Relaxed surfaces of Y3InN2 (P63/mmc)

Miller indices refer to the conventional cell with roughly a = 3.5 Å, c = 21.5 Å. A slab's termination, or an adsorbate's site, needn't be the most stable one. Unless it was free, the lattice is the bulk crystal's, which may come from another functional.

A (0001) slab (2 In, 4 N and 6 Y atoms), relaxed in RPBE with the first 7 atoms held:
12
Lattice="3.5349 0 0 -1.7674 3.0613 0 0 0 34.3372" pbc="T T F"
N 1.767 1.02 11.607
Y 0 0 13.084
N 0 2.041 14.56
Y 1.767 1.02 15.82
In 0 0 18.517
Y 1.767 1.02 21.214
N 0 2.041 22.474
In 0 0 7.642
Y 0 2.041 10.338
Y 0 0 23.963
N 1.767 1.02 25.415
Y 0 2.041 26.701

A (0001) slab with N added as an adsorbate (6 In, 13 N and 18 Y atoms), relaxed in RPBE with the first 27 atoms held:
37
Lattice="0 6.1225 0 -5.3023 3.0613 0 0 0 34.3372" pbc="T T F"
In 0 0 6.392
In -1.767 3.061 6.392
In -3.535 6.123 6.392
Y -3.535 2.041 9.088
Y 0 2.041 9.088
Y -1.767 5.102 9.088
N -1.767 1.02 10.357
N -3.535 4.082 10.357
N 0 4.082 10.357
Y 0 0 11.834
Y -1.767 3.061 11.834
Y -3.535 6.123 11.834
N -3.535 2.041 13.31
N 0 2.041 13.31
N -1.767 5.102 13.31
Y -1.767 1.02 14.57
Y -3.535 4.082 14.57
Y 0 4.082 14.57
In 0 0 17.267
In -1.767 3.061 17.267
In -3.535 6.123 17.267
Y -1.767 1.02 19.964
Y -3.535 4.082 19.964
Y 0 4.082 19.964
N -3.535 2.041 21.224
N 0 2.041 21.224
N -1.767 5.102 21.224
Y 0 0 22.688
Y -1.767 3.062 22.773
Y -3.534 6.123 22.773
N -3.572 4.06 24.118
N -0.001 4.124 24.119
N -1.731 7.12 24.119
Y -3.658 2.116 25.522
Y -5.299 4.958 25.522
Y -1.638 5.177 25.523
N -5.299 3.063 26.547

A (10-15) slab (10 In, 20 N and 30 Y atoms), relaxed in r2SCAN with the first 22 atoms held:
60
Lattice="3.5035 0 0 1.7518 26.2281 0 0 0 27.0566" pbc="T T F"
N 3.504 17.437 11.346
Y 1.752 22.597 11.286
Y 1.752 15.819 11.439
Y 1.752 19.208 11.363
N 3.504 20.979 11.379
N 3.504 7.573 11.791
Y 1.752 2.413 11.852
In 3.504 25.326 11.981
Y 3.504 5.216 12.6
In 1.752 11.335 13.219
Y 1.752 8.02 13.348
N 3.504 2.86 13.409
N 1.752 15.682 13.822
Y 3.504 17.453 13.838
Y 3.504 20.842 13.761
Y 3.504 14.064 13.915
N 1.752 19.224 13.854
Y 3.504 0.658 14.327
N 1.752 5.818 14.266
In 1.752 23.571 14.456
Y 1.752 3.461 15.075
In 3.504 9.58 15.694
Y 3.504 8.338 7.754
Y 1.752 11.355 8.235
In 1.752 14.697 8.387
N 3.504 6.402 8.746
Y 3.504 24.269 8.805
Y 3.504 17.614 8.966
N 1.752 19.211 8.992
Y 3.504 20.911 8.998
N 1.752 22.72 8.973
N 1.752 9.229 9.254
Y 3.504 4.262 9.364
In 3.504 0.746 9.512
Y 1.752 6.942 10.186
In 3.504 13.061 10.6
Y 3.504 9.792 10.814
N 1.752 4.583 10.875
N 1.752 1.062 15.746
Y 3.504 6.291 15.822
Y 1.752 19.092 16.242
Y 1.752 12.277 16.336
N 3.504 13.935 16.305
Y 1.752 15.725 16.271
N 3.504 17.471 16.358
N 3.504 4.174 16.7
Y 3.504 25.131 16.746
In 3.504 21.793 17.029
Y 3.504 1.593 17.86
In 1.752 8.029 18.084
N 1.752 25.363 18.079
Y 1.752 4.486 18.236
Y 3.504 13.998 18.636
N 1.752 12.202 18.663
N 1.752 15.706 18.663
Y 3.504 17.285 18.71
N 1.752 2.509 18.767
Y 3.504 10.665 18.859
In 1.752 20.225 19.281
Y 1.752 23.609 19.259

A (10-18) slab (12 In, 24 N and 36 Y atoms), relaxed in r2SCAN with the first 26 atoms held:
72
Lattice="3.5035 0 0 0 32.3566 0 0 0 26.7372" pbc="T T F"
Y 1.752 15.187 11.062
Y 0 6.279 11.663
Y 0 30.607 11.731
N 1.752 7.875 11.943
N 0 28.252 12.119
In 0 1.506 12.365
Y 0 9.595 12.365
In 0 17.684 12.365
Y 0 25.773 12.365
N 0 23.294 12.612
N 1.752 11.315 12.788
Y 0 20.94 13
Y 0 12.911 13.068
Y 1.752 4.003 13.669
Y 1.752 28.33 13.737
N 0 5.598 13.95
N 1.752 25.976 14.125
Y 1.752 7.319 14.372
In 1.752 15.408 14.372
Y 1.752 23.497 14.372
In 1.752 31.586 14.372
N 1.752 21.018 14.618
N 0 9.039 14.794
Y 1.752 18.664 15.006
Y 1.752 10.635 15.075
Y 0 1.727 15.675
Y 0 2.383 7.551
Y 0 10.916 7.686
N 1.752 12.428 8.055
N 0 0.357 8.334
In 0 5.798 8.418
Y 0 14.082 8.467
Y 0 30.208 8.457
In 0 22.111 8.597
N 1.752 15.885 8.847
Y 0 25.689 8.947
N 0 27.911 8.871
Y 0 17.401 9.025
Y 1.752 8.526 9.618
Y 1.752 0.494 9.71
N 0 10.135 9.889
N 1.752 30.471 9.974
In 1.752 3.743 10.229
In 1.752 19.961 10.21
Y 1.752 11.84 10.388
Y 1.752 28.055 10.357
N 1.752 25.607 10.487
N 0 13.585 10.744
Y 1.752 23.252 10.97
Y 0 26.019 15.767
N 1.752 3.328 15.994
Y 0 5.073 16.349
N 0 23.663 16.251
Y 0 21.215 16.38
In 0 13.17 16.508
In 0 29.309 16.527
N 1.752 6.779 16.848
N 0 18.8 16.763
Y 0 16.42 17.027
Y 0 8.387 17.119
Y 1.752 31.869 17.712
Y 1.752 23.581 17.79
N 0 1.029 17.891
N 1.752 21.36 17.866
In 1.752 27.159 18.14
Y 1.752 2.832 18.271
In 1.752 11.116 18.319
Y 1.752 19.062 18.28
N 1.752 16.556 18.403
N 0 4.486 18.683
Y 1.752 5.998 19.052
Y 1.752 14.531 19.186

A (10-16) slab (10 In, 20 N and 30 Y atoms), relaxed in r2SCAN with the first 24 atoms held:
60
Lattice="3.5035 0 0 0 28.0923 0 0 0 26.4781" pbc="T T F"
Y 1.752 3.009 11.175
In 1.752 6.322 11.338
In 0 20.368 11.338
Y 0 23.682 11.501
N 1.752 0.735 11.896
Y 0 8.98 12.272
N 1.752 10.599 12.322
Y 0 12.362 12.494
Y 1.752 26.408 12.494
N 1.752 14.125 12.666
Y 0 15.745 12.716
N 1.752 23.99 13.092
Y 0 1.043 13.486
In 0 4.356 13.649
In 1.752 18.402 13.649
Y 1.752 21.715 13.812
N 0 26.861 14.206
Y 1.752 7.014 14.582
N 0 8.633 14.632
Y 1.752 10.396 14.805
Y 0 24.442 14.805
N 0 12.159 14.977
Y 1.752 13.778 15.027
N 0 22.024 15.403
Y 0 13.035 7.679
N 1.752 14.571 7.847
Y 1.752 1.879 7.979
Y 0 16.281 8.035
Y 0 19.619 8.117
N 1.752 18.071 8.165
Y 0 4.836 8.777
N 1.752 27.943 8.763
In 1.752 22.249 9.029
In 0 8.109 9.135
Y 1.752 25.751 9.188
N 0 2.614 9.559
Y 1.752 10.923 9.923
N 0 12.564 9.964
Y 0 0.247 10.25
Y 1.752 14.312 10.231
N 0 16.095 10.349
Y 1.752 17.746 10.476
N 0 25.933 10.712
Y 1.752 27.202 15.758
In 1.752 2.61 15.892
In 0 16.407 16.064
Y 0 19.765 16.104
N 1.752 25.05 16.503
Y 0 5.154 16.93
N 1.752 6.682 16.89
Y 0 8.501 17.008
N 1.752 10.187 17.167
Y 0 11.777 17.327
Y 1.752 22.355 17.431
N 1.752 19.873 17.457
In 0 0.903 17.76
Y 0 25.212 18.047
In 1.752 14.638 18.153
N 0 23.222 18.425
Y 1.752 18.011 18.459

A (10-15) slab (10 In, 20 N and 30 Y atoms), relaxed in r2SCAN with the first 22 atoms held:
60
Lattice="3.5035 0 0 1.7518 26.2281 0 0 0 27.546" pbc="T T F"
Y 1.752 3.461 11.852
In 3.504 9.58 12.471
Y 3.504 6.265 12.6
N 1.752 1.105 12.661
Y 1.752 19.087 13.013
N 3.504 13.927 13.073
Y 1.752 15.698 13.089
N 3.504 17.469 13.106
Y 1.752 12.309 13.166
N 3.504 4.063 13.518
Y 3.504 25.131 13.579
In 3.504 21.816 13.708
Y 3.504 1.706 14.327
In 1.752 7.825 14.946
Y 1.752 4.51 15.075
N 1.752 25.578 15.136
N 1.752 12.172 15.548
Y 3.504 17.332 15.488
Y 3.504 10.554 15.641
Y 3.504 13.943 15.565
N 1.752 15.714 15.581
N 1.752 2.308 15.993
Y 3.504 9.457 7.649
Y 1.752 22.493 8.048
N 1.752 4.415 8.158
Y 1.752 15.907 8.252
N 3.504 17.448 8.265
Y 1.752 19.176 8.3
N 3.504 20.955 8.256
Y 1.752 2.435 8.686
In 3.504 25.143 8.803
N 3.504 7.768 8.852
Y 3.504 5.318 9.07
In 1.752 11.36 9.893
N 3.504 2.757 10.221
Y 1.752 8.017 10.197
N 1.752 15.682 10.558
N 1.752 19.226 10.625
Y 3.504 20.886 10.591
Y 3.504 14.044 10.681
Y 3.504 17.437 10.666
Y 3.504 0.638 11.101
In 1.752 23.605 11.144
N 1.752 5.872 11.185
Y 1.752 23.35 16.109
In 1.752 20.087 16.315
Y 3.504 26.199 16.735
In 3.504 6.435 17.071
Y 3.504 2.622 17.637
N 3.504 23.897 17.667
Y 1.752 12.25 17.928
N 3.504 13.957 17.933
N 3.504 10.457 17.998
Y 1.752 15.54 17.961
N 3.504 0.466 18.17
Y 1.752 8.94 18.164
In 3.504 18.456 18.535
Y 3.504 21.776 18.685
In 1.752 5.071 19.051
Y 1.752 24.787 19.174

A (10-14) slab (8 In, 16 N and 24 Y atoms), relaxed in r2SCAN with the first 15 atoms held:
48
Lattice="3.5035 0 0 0 24.5979 0 0 0 25.8116" pbc="T T F"
Y 0 18.24 11.124
Y 1.752 12.17 11.169
N 0 7.042 11.748
N 1.752 10.071 12.304
Y 0 4.943 12.883
Y 1.752 23.471 12.928
N 0 21.871 13.183
In 0 1.658 13.346
Y 1.752 7.808 13.346
In 0 13.957 13.346
Y 1.752 20.107 13.346
N 0 18.343 13.508
Y 0 10.673 13.808
Y 1.752 16.743 13.763
N 1.752 5.545 14.388
Y 1.752 1.716 7.639
N 0 0.207 7.99
Y 1.752 10.485 8.2
In 0 16.835 8.189
Y 1.752 23.042 8.216
In 0 4.368 8.301
Y 0 13.517 8.425
N 0 21.338 8.366
Y 1.752 19.774 8.469
N 1.752 8.707 9.404
N 0 11.51 9.64
Y 1.752 6.555 10.037
Y 0 0.408 10.32
N 1.752 23.338 10.525
In 1.752 15.429 10.56
In 1.752 3.15 10.674
Y 0 21.584 10.745
Y 0 9.285 10.756
N 1.752 19.819 10.849
N 0 8.68 14.893
Y 1.752 3.463 15.465
Y 0 21.92 15.592
N 1.752 20.326 15.708
In 1.752 12.641 15.89
Y 0 18.65 15.868
In 1.752 0.169 16.029
N 1.752 16.859 16.063
Y 0 6.25 16.319
Y 1.752 9.162 16.414
Y 0 15.336 16.386
N 0 3.818 16.792
N 1.752 7.264 17.146
Y 0 2.222 18.108

A (10-17) slab (10 In, 20 N and 30 Y atoms), relaxed in r2SCAN with the first 22 atoms held:
60
Lattice="3.5035 0 0 1.7518 30.1473 0 0 0 25.6556" pbc="T T F"
Y 3.504 19.459 10.88
Y 3.504 8.097 11.002
N 1.752 21.204 11.187
In 3.504 11.388 11.418
Y 3.504 22.815 11.361
N 3.504 5.774 11.546
Y 3.504 3.317 11.957
N 3.504 0.86 12.368
In 1.752 25.393 12.495
Y 1.752 13.966 12.553
N 3.504 15.577 12.727
Y 1.752 28.684 12.912
Y 1.752 17.322 13.033
Y 1.752 5.96 13.155
N 3.504 19.066 13.34
Y 1.752 20.677 13.514
In 1.752 9.25 13.572
N 1.752 3.636 13.699
Y 1.752 1.179 14.11
N 3.504 28.869 14.521
In 3.504 23.255 14.648
Y 3.504 11.829 14.706
Y 3.504 7.234 7.724
Y 1.752 18.344 8.262
N 3.504 5.157 8.354
In 1.752 29.626 8.372
N 3.504 19.885 8.539
Y 3.504 2.948 8.589
Y 1.752 10.112 8.754
Y 1.752 21.56 8.838
N 3.504 23.355 9.103
Y 1.752 24.895 9.194
N 1.752 7.84 9.361
In 1.752 13.345 9.359
Y 1.752 5.425 9.867
N 1.752 3.004 10.132
In 3.504 27.555 10.121
Y 3.504 16.091 10.359
N 1.752 17.72 10.506
Y 1.752 0.7 10.725
N 1.752 13.454 14.917
Y 3.504 26.562 15.032
Y 3.504 15.216 15.145
Y 3.504 3.858 15.274
N 1.752 16.946 15.538
In 3.504 7.323 15.682
Y 3.504 18.576 15.7
N 3.504 1.655 15.856
N 1.752 26.569 16.381
Y 1.752 29.037 16.572
In 1.752 21.336 16.699
Y 1.752 9.787 16.9
N 3.504 11.311 16.977
Y 1.752 13.115 17.222
Y 1.752 24.62 17.22
Y 1.752 1.692 17.403
In 1.752 5.473 17.421
N 3.504 14.794 17.512
N 3.504 29.825 17.627
Y 1.752 16.321 17.783

A (10-16) slab (10 In, 20 N and 30 Y atoms), relaxed in r2SCAN with the first 24 atoms held:
60
Lattice="3.5035 0 0 0 28.0923 0 0 0 26.46" pbc="T T F"
Y 0 12.912 11.057
N 1.752 14.532 11.107
Y 1.752 2.249 11.279
Y 0 16.295 11.279
N 1.752 18.058 11.451
Y 0 19.677 11.501
N 1.752 27.923 11.877
Y 0 4.976 12.272
In 0 8.289 12.435
In 1.752 22.335 12.435
Y 1.752 25.648 12.598
N 0 2.701 12.992
Y 1.752 10.946 13.368
N 0 12.566 13.418
Y 0 0.282 13.59
Y 1.752 14.329 13.59
N 0 16.092 13.762
Y 1.752 17.711 13.812
N 0 25.956 14.188
Y 1.752 3.009 14.582
In 1.752 6.322 14.746
In 0 20.368 14.746
Y 0 23.682 14.909
N 1.752 0.735 15.303
Y 0 8.601 7.591
In 0 12.028 7.911
Y 1.752 1.452 8.057
In 1.752 26.173 8.071
N 0 6.718 8.666
Y 1.752 14.915 8.755
N 0 16.509 8.916
Y 0 4.411 8.964
Y 1.752 18.198 9.075
N 0 20.023 9.212
Y 1.752 21.569 9.176
N 0 1.779 9.505
Y 1.752 7.029 10.024
In 1.752 10.29 9.989
In 0 24.242 9.986
Y 0 27.596 10.309
N 1.752 4.673 10.622
Y 0 8.941 15.607
N 1.752 10.59 15.732
Y 0 12.371 15.85
Y 1.752 26.473 15.888
N 1.752 14.112 16.113
Y 0 15.752 16.159
N 1.752 24.149 16.507
Y 0 0.968 16.885
In 0 4.455 17.037
In 1.752 18.498 16.953
N 0 26.94 17.284
Y 1.752 21.757 17.634
N 0 8.614 17.916
Y 1.752 7.069 17.968
Y 1.752 10.406 18.048
Y 0 24.636 18.038
N 0 12.115 18.235
Y 1.752 13.651 18.4
N 0 22.583 18.55

A (10-17) slab (10 In, 20 N and 30 Y atoms), relaxed in r2SCAN with the first 22 atoms held:
60
Lattice="3.5035 0 0 1.7518 30.1473 0 0 0 25.9393" pbc="T T F"
N 3.504 10.049 11.007
Y 3.504 7.592 11.418
N 3.504 5.135 11.829
Y 1.752 18.242 12.014
In 1.752 29.668 11.957
N 3.504 19.852 12.188
Y 3.504 2.812 12.373
Y 1.752 21.597 12.495
Y 1.752 10.235 12.617
N 3.504 23.341 12.802
In 1.752 13.526 13.033
Y 1.752 24.952 12.976
N 1.752 7.912 13.161
Y 1.752 5.454 13.572
N 1.752 2.997 13.983
In 3.504 27.53 14.11
Y 3.504 16.104 14.168
N 1.752 17.715 14.342
Y 1.752 0.674 14.527
Y 3.504 19.459 14.648
Y 3.504 8.097 14.77
N 1.752 21.204 14.955
Y 1.752 22.643 7.746
In 3.504 3.71 7.893
N 3.504 24.166 8.035
Y 3.504 7.063 8.145
Y 1.752 14.21 8.264
Y 1.752 25.853 8.351
N 3.504 27.642 8.621
Y 1.752 29.18 8.687
In 1.752 17.564 8.8
N 1.752 12.241 9.189
Y 1.752 9.923 9.292
N 1.752 7.265 9.614
In 1.752 1.641 9.654
Y 3.504 20.352 9.821
N 1.752 21.986 9.98
Y 1.752 4.935 10.238
Y 3.504 23.72 10.39
Y 3.504 12.448 10.56
N 1.752 25.486 10.64
In 3.504 15.685 10.804
Y 3.504 27.125 10.898
In 3.504 11.486 15.241
Y 3.504 22.821 15.152
N 3.504 5.824 15.396
Y 3.504 3.396 15.721
N 3.504 1.032 16.159
In 1.752 25.499 16.173
Y 1.752 14.045 16.344
N 3.504 15.575 16.43
Y 1.752 17.374 16.69
Y 1.752 5.89 16.946
In 1.752 9.539 16.995
N 3.504 19.05 16.985
Y 1.752 28.696 17.102
N 1.752 3.751 17.153
Y 1.752 20.597 17.241
Y 1.752 1.393 17.719
N 3.504 29.455 18.074

A (10-19) slab (12 In, 24 N and 36 Y atoms), relaxed in r2SCAN with the first 43 atoms held:
72
Lattice="3.5035 0 0 1.7518 34.6908 0 0 0 30.696" pbc="T T F"
Y 3.504 6.598 11.86
Y 3.504 19.479 11.903
N 3.504 4.109 11.963
Y 3.504 1.736 12.214
In 3.504 14.673 12.328
N 1.752 21.056 12.275
Y 3.504 22.749 12.796
N 1.752 24.442 13.317
In 3.504 30.825 13.264
Y 1.752 9.071 13.378
N 1.752 6.698 13.629
Y 1.752 4.209 13.732
Y 3.504 26.019 13.69
N 1.752 1.72 13.834
Y 1.752 17.091 13.774
N 3.504 18.667 14.146
Y 3.504 34.038 14.086
In 1.752 12.285 14.2
Y 1.752 20.361 14.667
In 1.752 28.436 15.135
Y 3.504 6.683 15.249
N 3.504 22.054 15.188
N 3.504 4.31 15.5
Y 3.504 1.821 15.603
Y 3.504 14.702 15.645
Y 1.752 23.63 15.561
N 1.752 34.023 15.706
N 1.752 16.279 16.018
Y 1.752 31.65 15.957
In 3.504 9.897 16.071
Y 3.504 17.972 16.539
In 3.504 26.048 17.006
Y 1.752 4.295 17.12
N 1.752 19.665 17.06
N 1.752 1.922 17.372
Y 3.504 21.242 17.432
Y 1.752 12.314 17.516
Y 3.504 34.123 17.474
N 3.504 31.634 17.577
Y 3.504 29.261 17.828
In 1.752 7.508 17.942
N 3.504 13.891 17.889
Y 1.752 15.584 18.41
In 3.504 2.607 8.15
Y 3.504 6.273 8.521
In 1.752 0.551 9.706
N 1.752 6.316 9.963
Y 1.752 9.028 10.036
N 1.752 11.097 10.176
Y 1.752 3.999 10.392
Y 3.504 11.661 11.238
In 1.752 33.109 11.479
N 3.504 8.939 11.752
Y 3.504 1.978 18.946
N 3.504 17.264 18.933
N 1.752 29.604 19.001
Y 3.504 9.899 19.312
Y 1.752 18.841 19.302
Y 1.752 31.638 19.314
N 1.752 34.34 19.344
N 1.752 11.476 19.756
In 3.504 5.19 19.89
Y 3.504 13.204 20.23
N 1.752 14.871 20.808
Y 3.504 34.399 20.805
Y 3.504 16.434 21.216
Y 1.752 7.595 21.262
In 1.752 3.022 21.425
N 3.504 9.098 21.512
Y 1.752 10.849 21.991
N 3.504 12.474 22.512
Y 1.752 13.955 22.987

A (10-19) slab (18 In, 36 N and 54 Y atoms), relaxed in r2SCAN with the first 47 atoms held:
108
Lattice="3.5035 0 0 1.7518 34.6908 0 0 0 36.3099" pbc="T T F"
Y 1.752 20.361 14.667
In 1.752 28.436 15.135
Y 3.504 6.683 15.249
N 3.504 22.054 15.188
N 3.504 4.31 15.5
Y 3.504 1.821 15.603
Y 3.504 14.702 15.645
Y 1.752 23.63 15.561
N 1.752 34.023 15.706
N 1.752 16.279 16.018
Y 1.752 31.65 15.957
In 3.504 9.897 16.071
Y 3.504 17.972 16.539
In 3.504 26.048 17.006
Y 1.752 4.295 17.12
N 1.752 19.665 17.06
N 1.752 1.922 17.372
Y 3.504 21.242 17.432
Y 1.752 12.314 17.516
Y 3.504 34.123 17.474
N 3.504 31.634 17.577
Y 3.504 29.261 17.828
In 1.752 7.508 17.942
N 3.504 13.891 17.889
Y 1.752 15.584 18.41
N 3.504 17.277 18.931
In 1.752 23.659 18.878
Y 3.504 1.906 18.992
N 1.752 34.224 19.243
Y 1.752 18.853 19.303
Y 1.752 31.735 19.346
Y 3.504 9.926 19.388
N 1.752 29.246 19.448
Y 1.752 26.873 19.7
In 3.504 5.12 19.813
N 1.752 11.502 19.76
Y 3.504 13.195 20.281
In 3.504 21.271 20.749
N 1.752 14.888 20.802
Y 3.504 34.209 20.863
N 3.504 31.836 21.114
Y 3.504 16.465 21.175
Y 3.504 29.347 21.217
Y 1.752 7.537 21.259
N 3.504 26.857 21.32
N 3.504 9.114 21.632
Y 3.504 24.485 21.571
In 3.504 2.504 8.199
Y 3.504 6.143 8.529
In 1.752 0.445 9.756
N 1.752 6.191 9.965
Y 1.752 8.965 9.954
N 1.752 11.039 10.121
Y 1.752 3.885 10.435
Y 3.504 11.673 11.148
In 1.752 33.019 11.528
N 3.504 8.857 11.658
Y 3.504 6.484 11.862
Y 3.504 19.587 11.936
N 3.504 4.017 12.043
Y 3.504 1.638 12.251
In 3.504 14.682 12.4
N 1.752 21.083 12.391
Y 3.504 22.712 12.906
Y 1.752 9.088 13.229
In 3.504 30.819 13.281
N 1.752 24.471 13.401
N 1.752 6.671 13.597
Y 3.504 25.989 13.688
Y 1.752 4.161 13.755
Y 1.752 17.116 13.752
N 1.752 1.693 13.886
In 1.752 12.284 14.118
N 3.504 18.706 14.099
Y 3.504 34.022 14.109
In 1.752 2.75 21.637
Y 1.752 10.817 22.163
In 1.752 18.833 22.559
N 3.504 12.501 22.668
Y 1.752 31.853 22.726
N 1.752 29.482 22.946
Y 3.504 5.163 23.072
Y 1.752 14.094 23.057
Y 1.752 27.005 23.078
N 1.752 24.638 23.196
N 1.752 6.716 23.459
In 3.504 0.324 23.565
Y 1.752 21.86 23.706
Y 3.504 8.444 24.022
N 1.752 10.104 24.533
Y 3.504 29.551 24.545
N 3.504 22.458 24.75
Y 1.752 2.739 24.888
Y 3.504 11.695 24.929
Y 3.504 24.532 24.873
N 3.504 27.227 24.97
N 3.504 4.314 25.329
In 3.504 32.769 25.463
Y 1.752 6.045 25.804
N 3.504 7.705 26.395
Y 1.752 27.297 26.42
Y 1.752 9.279 26.825
Y 3.504 0.444 26.866
In 1.752 30.622 27.015
N 1.752 1.948 27.098
Y 3.504 3.695 27.568
N 1.752 5.316 28.087
Y 3.504 6.793 28.57
